Relaxed surfaces of Ca12Al8Sb15As (Pm)

Miller indices refer to the conventional cell with roughly a = 16.8 Å, b = 4.4 Å, c = 14.0 Å, beta = 90.1°. A slab's termination, or an adsorbate's site, needn't be the most stable one. Unless it was free, the lattice is the bulk crystal's, which may come from another functional.

A (001) slab (16 Al, 2 As, 24 Ca and 30 Sb atoms), relaxed in r2SCAN with the first 34 atoms held:
72
Lattice="8.8975 0 0 0 16.7667 0 0 0 29.0625" pbc="T T F"
Al 0 9.875 12.044
Al 4.449 9.875 12.044
Ca 2.224 5.125 12.625
Ca 6.673 5.125 12.625
Sb 0 2.83 12.825
Sb 4.449 2.83 12.825
Sb 0 7.292 12.782
Sb 4.449 7.292 12.782
Sb 2.224 15.665 12.945
Sb 6.673 15.665 12.945
Sb 2.224 11.209 12.959
Sb 6.673 11.209 12.959
Ca 0 13.506 13.137
Ca 4.449 13.506 13.137
Al 2.224 1.481 13.713
Al 6.673 1.481 13.713
Ca 2.224 8.416 14.621
Ca 6.673 8.416 14.621
Al 2.224 15.361 15.589
Al 6.673 15.361 15.589
Ca 0 3.343 16.219
Ca 4.449 3.343 16.219
Sb 2.224 5.65 16.344
Sb 6.673 5.65 16.344
Sb 2.224 1.173 16.355
Sb 6.673 1.173 16.355
Sb 0 9.581 16.41
Sb 4.449 9.581 16.41
Sb 0 14.006 16.465
Sb 4.449 14.006 16.465
Ca 2.224 11.715 16.701
Ca 6.673 11.715 16.701
Al 0 7.012 17.209
Al 4.449 7.012 17.209
Ca 2.224 8.211 7.946
Sb 2.224 1.098 9.04
Sb 6.673 1.056 9.017
Al 2.224 15.328 9.033
Al 6.673 15.293 9.047
Sb 6.673 5.514 9.343
Sb 4.534 9.524 9.309
Sb 8.813 9.524 9.309
Ca 4.484 3.233 9.43
Ca 8.862 3.233 9.43
Sb 2.224 5.56 9.356
Sb 0.013 13.912 9.531
Sb 4.436 13.912 9.531
Ca 2.224 11.623 9.823
Ca 6.673 11.668 9.761
Al 4.543 6.951 10.143
Al 8.803 6.951 10.143
Ca 0 0.087 11.117
Ca 4.449 0.087 11.117
Ca 4.45 16.723 18.183
Ca 8.896 16.723 18.183
Al 0.16 9.981 19.043
Al 4.289 9.981 19.043
Ca 6.673 5.28 19.498
Ca 2.224 5.221 19.556
As 6.673 11.279 19.693
As 2.224 11.364 19.662
Sb 4.462 2.921 19.788
Sb 8.885 2.921 19.788
Ca 0.028 13.489 19.812
Ca 4.421 13.489 19.812
Sb 0.093 7.421 19.943
Sb 4.356 7.421 19.943
Al 2.224 1.504 20.237
Sb 6.673 15.691 20.249
Al 6.673 1.476 20.254
Sb 2.224 15.721 20.255
Ca 6.673 8.883 21.162

A (001) slab (8 Al, 1 As, 12 Ca and 15 Sb atoms), relaxed in r2SCAN with the first 16 atoms held:
36
Lattice="4.4487 0 0 0 16.7667 0 0 0 28.0115" pbc="T T F"
Ca 2.224 5.125 11.574
Sb 0 7.292 11.731
Sb 0 2.83 11.774
Sb 2.224 11.209 11.908
Sb 2.224 15.665 11.894
Ca 0 13.506 12.086
Al 2.224 1.481 12.662
Ca 2.224 8.416 13.57
Al 2.224 15.361 14.538
Ca 0 3.343 15.168
Sb 2.224 1.173 15.304
Sb 2.224 5.65 15.293
Sb 0 9.581 15.359
Sb 0 14.006 15.414
Ca 2.224 11.715 15.65
Al 0 7.012 16.158
Sb 2.224 1.059 7.969
Al 2.224 15.283 7.992
Sb 0 9.442 8.204
Ca 0 3.301 8.325
Sb 2.224 5.507 8.364
Sb 0 13.907 8.558
Ca 2.224 11.581 8.684
Al 0 6.91 9.035
Ca 0 0.094 10.06
Al 0 9.842 10.869
Ca 0 16.734 17.109
Al 0 10.066 17.957
Ca 2.224 5.208 18.438
As 2.224 11.299 18.682
Ca 0 13.544 18.74
Sb 0 2.934 18.788
Sb 0 7.444 18.955
Al 2.224 1.492 19.196
Sb 2.224 15.713 19.229
Ca 2.224 9.007 20.298

A (100) slab (8 Al, 1 As, 12 Ca and 15 Sb atoms), relaxed in r2SCAN with the first 16 atoms held:
36
Lattice="4.4487 0 0 0 14.0426 0 0 0 30.0111" pbc="T T F"
Sb 2.224 1.737 12.047
Sb 2.224 8.761 11.963
Al 2.224 4.375 12.267
Al 2.224 11.403 12.28
Sb 0 5.25 13.618
Sb 0 12.273 13.638
Ca 0 8.942 14.123
Ca 0 1.886 14.293
Ca 2.224 5.521 15.868
Ca 2.224 12.498 15.93
Sb 2.224 8.753 16.419
As 2.224 1.54 16.463
Al 0 0.794 17.704
Al 0 7.832 17.749
Sb 0 5.174 18.007
Sb 0 12.197 18.063
Ca 0 4.729 7.759
Ca 0 11.872 7.773
Sb 0 1.587 7.94
Sb 0 8.692 7.88
Al 2.224 9.452 9.291
Al 2.224 2.375 9.354
Sb 2.224 5.116 9.687
Sb 2.224 12.171 9.717
Ca 0 7.048 10.74
Ca 0 0.014 10.84
Ca 2.224 3.346 19.032
Ca 2.224 10.499 19.326
Sb 0 1.577 20.254
Sb 0 8.512 20.35
Al 0 5.748 20.689
Al 0 12.915 20.729
Sb 2.224 4.938 22.075
Sb 2.224 12.191 22.147
Ca 2.224 1.35 22.214
Ca 2.224 8.063 22.266

A (012) slab (24 Al, 3 As, 36 Ca and 45 Sb atoms), relaxed in r2SCAN with the first 36 atoms held:
108
Lattice="16.6241 0 0 -0.0661 16.7665 0 0 0 27.9668" pbc="T T F"
Ca 14.355 11.637 12.941
Ca 5.964 11.665 12.891
Ca 1.826 13.44 12.907
Ca 10.183 13.464 12.936
As 14.42 5.626 12.967
Sb 2.055 7.17 13.037
Sb 10.369 7.226 13.038
Sb 6.276 1.127 13.062
Sb 14.586 1.211 13.061
Sb 2.119 2.781 13.066
Sb 10.433 2.802 13.068
Sb 6.27 5.583 13.07
Al 2.672 9.77 13.434
Al 11.034 9.798 13.466
Al 6.868 15.313 13.473
Al 15.154 15.363 13.457
Ca 15.9 8.191 13.911
Ca 11.883 0.032 13.979
Ca 7.662 8.381 13.959
Ca 3.492 16.747 13.971
Al 12.599 6.864 14.45
Al 0.19 1.427 14.474
Al 8.508 1.44 14.478
Al 4.301 6.909 14.459
Sb 0.73 11.105 14.84
Sb 13.261 9.447 14.876
Sb 4.915 9.494 14.854
Sb 9.107 11.153 14.881
Sb 4.934 13.957 14.877
Sb 13.231 13.98 14.868
Sb 0.767 15.61 14.875
Sb 9.099 15.629 14.887
Ca 5.239 3.281 15.044
Ca 13.521 3.451 15.026
Ca 1.158 5.027 15.096
Ca 9.433 5.089 15.073
Ca 6.067 4.873 8.045
Ca 10.248 3.475 8.107
Ca 14.442 4.938 8.152
Ca 1.868 3.789 8.411
Sb 4.41 7.15 9.043
Sb 8.688 1.115 9.06
Sb 0.371 1.25 9.099
Sb 12.776 7.235 9.058
Sb 8.643 5.662 9.35
Sb 4.532 2.725 9.402
Sb 12.847 2.74 9.392
As 0.121 5.655 9.574
Ca 1.672 8.178 10.14
Ca 14.312 0.048 10.187
Ca 10.078 8.391 10.171
Ca 5.923 16.746 10.18
Al 4.917 9.409 10.315
Al 0.815 15.744 10.339
Al 13.31 9.448 10.351
Al 9.16 15.663 10.352
Al 2.588 1.402 10.744
Al 10.896 1.405 10.745
Al 6.667 6.935 10.713
Al 14.95 6.907 10.815
Sb 15.755 9.531 11.049
Sb 7.379 9.555 10.978
Sb 3.265 15.545 11.012
Sb 11.61 15.565 11.038
Sb 3.087 11.066 11.1
Sb 15.624 14.046 11.136
Sb 11.503 11.136 11.153
Sb 7.339 13.989 11.153
Ca 7.669 3.277 11.311
Ca 15.929 3.443 11.42
Ca 3.628 5.048 11.442
Ca 11.859 5.106 11.352
As 12.103 5.724 16.595
Ca 3.488 11.639 16.573
Ca 11.89 11.611 16.611
Ca 7.711 13.466 16.626
Ca 15.99 13.454 16.601
Sb 8.037 2.757 16.81
Sb 16.344 2.76 16.799
Sb 3.901 5.603 16.818
Sb 3.764 1.197 16.914
Sb 12.074 1.245 16.915
Sb 7.916 7.123 16.907
Sb 16.218 7.088 16.895
Al 0.305 9.729 17.164
Al 8.662 9.74 17.189
Al 4.461 15.348 17.196
Al 12.766 15.374 17.188
Al 10.417 7.244 17.416
Al 6.211 1.088 17.61
Al 14.519 1.098 17.588
Al 2.037 7.237 17.606
Ca 13.55 8.232 17.704
Ca 5.263 8.369 17.738
Ca 9.437 0.001 17.769
Ca 1.05 16.76 17.755
Sb 14.953 11.037 18.523
Sb 2.492 14.011 18.542
Sb 10.814 14.009 18.539
Sb 6.711 11.067 18.564
Sb 10.886 9.403 18.837
Sb 2.532 9.477 18.851
Sb 6.669 15.625 18.88
Sb 14.979 15.634 18.865
Ca 0.933 11.797 19.811
Ca 9.338 11.75 19.826
Ca 5.111 13.261 19.807
Ca 13.434 13.277 19.805

A (102) slab (16 Al, 2 As, 24 Ca and 30 Sb atoms), relaxed in r2SCAN with the first 32 atoms held:
72
Lattice="4.4487 0 0 0 36.4153 0 0 0 29.2398" pbc="T T F"
Sb 0 8.684 11.9
Sb 0 26.92 11.907
Ca 2.224 0.198 12.057
Ca 2.224 18.48 12.073
Sb 0 16.375 12.587
Sb 0 34.532 12.611
Al 2.224 7.753 13.236
Al 2.224 26.019 13.246
Sb 2.224 23.339 13.534
Sb 2.224 5.053 13.564
Sb 2.224 12.686 13.976
Sb 2.224 30.88 14.066
Al 0 14.265 14.273
Al 0 32.47 14.339
Ca 0 21.421 14.543
Ca 0 3.044 14.577
Ca 0 10.496 14.781
Ca 0 28.703 14.84
Al 0 17.65 14.934
Al 0 35.892 14.901
As 2.224 0.911 15.105
Sb 2.224 19.233 15.264
Sb 2.224 8.555 15.773
Sb 2.224 26.753 15.802
Al 2.224 5.88 16.079
Al 2.224 24.078 16.091
Sb 0 15.551 16.612
Sb 0 33.818 16.631
Ca 2.224 13.492 17.303
Sb 0 4.977 17.411
Sb 0 23.166 17.421
Ca 2.224 31.761 17.378
Sb 2.224 9.824 7.58
Sb 2.224 28.066 7.565
Al 0 11.153 8.21
Al 0 29.385 8.216
Ca 0 7.708 8.607
Ca 0 25.955 8.583
Sb 2.224 5.596 9.107
Sb 2.224 23.844 9.079
Sb 0 12.967 9.965
Sb 0 31.177 9.99
Al 2.224 3.27 10.066
Al 2.224 21.524 10.05
Ca 2.224 10.866 10.898
Ca 2.224 29.073 10.908
Sb 0 2.174 11.065
Sb 0 20.431 11.051
Ca 2.224 14.523 11.329
Ca 0 5.497 11.434
Ca 0 23.757 11.403
Ca 2.224 32.687 11.393
Ca 2.224 35.764 17.682
Ca 0 8.144 17.905
Ca 2.224 17.396 17.903
Ca 0 26.346 17.934
Sb 0 11.485 18.255
Sb 0 29.71 18.283
Ca 2.224 20.996 18.368
Ca 2.224 2.899 18.452
Sb 0 0.759 19.226
Al 2.224 10.383 19.256
Al 2.224 28.596 19.286
Sb 0 18.886 19.36
Sb 2.224 8.062 20.234
Sb 2.224 26.262 20.248
Ca 0 5.952 20.743
Ca 0 24.108 20.72
Al 0 20.815 20.987
Al 0 2.507 21.054
As 2.224 22.067 21.282
Sb 2.224 3.81 21.761
